Relaxed crystal structures

Tb2CoOs3 (R-3m), relaxed in r2SCAN:
{"group": "R-3m", "cell": {"a": 5.265, "c": 13.007}, "sites": [["Tb", "6c", 0, 0, 0.376], ["Co", "3a", 0, 0, 0], ["Os", "9d", 0.5, 0, 0.5]]}

Zr3MnOs2 (P4/mmm), relaxed in r2SCAN:
{"group": "P4/mmm", "cell": {"a": 3.247, "c": 10.166}, "sites": [["Zr", "1a", 0, 0, 0], ["Zr", "2g", 0, 0, 0.3247], ["Mn", "1d", 0.5, 0.5, 0.5], ["Os", "2h", 0.5, 0.5, 0.1628]]}

Zr3MnOs2 (P-3m1), relaxed in r2SCAN:
{"group": "P-3m1", "cell": {"a": 4.659, "c": 5.717}, "sites": [["Mn", "1a", 0, 0, 0], ["Os", "2d", "1/3", "2/3", 0.3249], ["Zr", "1b", 0, 0, 0.5], ["Zr", "2d", "1/3", "2/3", 0.8246]]}

Cs3OsO4 (I4/mmm), relaxed in r2SCAN:
{"group": "I4/mmm", "cell": {"a": 6.835, "c": 7.935}, "sites": [["Cs", "2a", 0, 0, 0], ["Cs", "4d", 0, 0.5, 0.25], ["Os", "2b", 0, 0, 0.5], ["O", "8h", 0.3097, 0.3097, 0]]}

Cs3OsO4 (Pnma), relaxed in r2SCAN:
{"group": "Pnma", "cell": {"a": 12.367, "b": 9.77, "c": 6.205}, "sites": [["Cs", "4c", 0.3832, 0.25, 0.6825], ["Cs", "8d", 0.3732, 0.0001, 0.2036], ["Os", "4c", 0.1264, 0.25, 0.2233], ["O", "8d", 0.1174, 0.058, 0.2054], ["O", "4c", 0.2451, 0.25, 0.0593], ["O", "4c", 0.0421, 0.25, 0.4585]]}

Cs3TaO4 (Pmmn), no spin, relaxed in r2SCAN:
{"group": "Pmmn", "origin": 2, "cell": {"a": 6.555, "b": 9.066, "c": 6.815}, "sites": [["Cs", "2a", 0.25, 0.25, 0.2121], ["Cs", "4e", 0.25, 0.005, 0.7211], ["Ta", "2b", 0.25, 0.75, 0.2881], ["O", "4e", 0.25, 0.5794, 0.1376], ["O", "4f", 0.5216, 0.25, 0.5501]]}

Rb2BaOsO6 (R-3), relaxed in r2SCAN:
{"group": "R-3", "cell": {"a": 6.298, "c": 15.392}, "sites": [["Rb", "6c", 0, 0, 0.2502], ["Ba", "3a", 0, 0, 0], ["Os", "3b", 0, 0, 0.5], ["O", "18f", 0.0571, 0.5142, 0.236]]}

Rb2BaOsO6 (C2/m), relaxed in r2SCAN:
{"group": "C2/m", "cell": {"a": 10.898, "b": 6.287, "c": 6.302, "beta": 125.29}, "sites": [["Rb", "4i", 0.2496, 0, 0.7494], ["Ba", "2a", 0, 0, 0], ["Os", "2d", 0, 0.5, 0.5], ["O", "4i", 0.2926, 0, 0.2745], ["O", "8j", 0.0092, 0.2921, 0.3022]]}
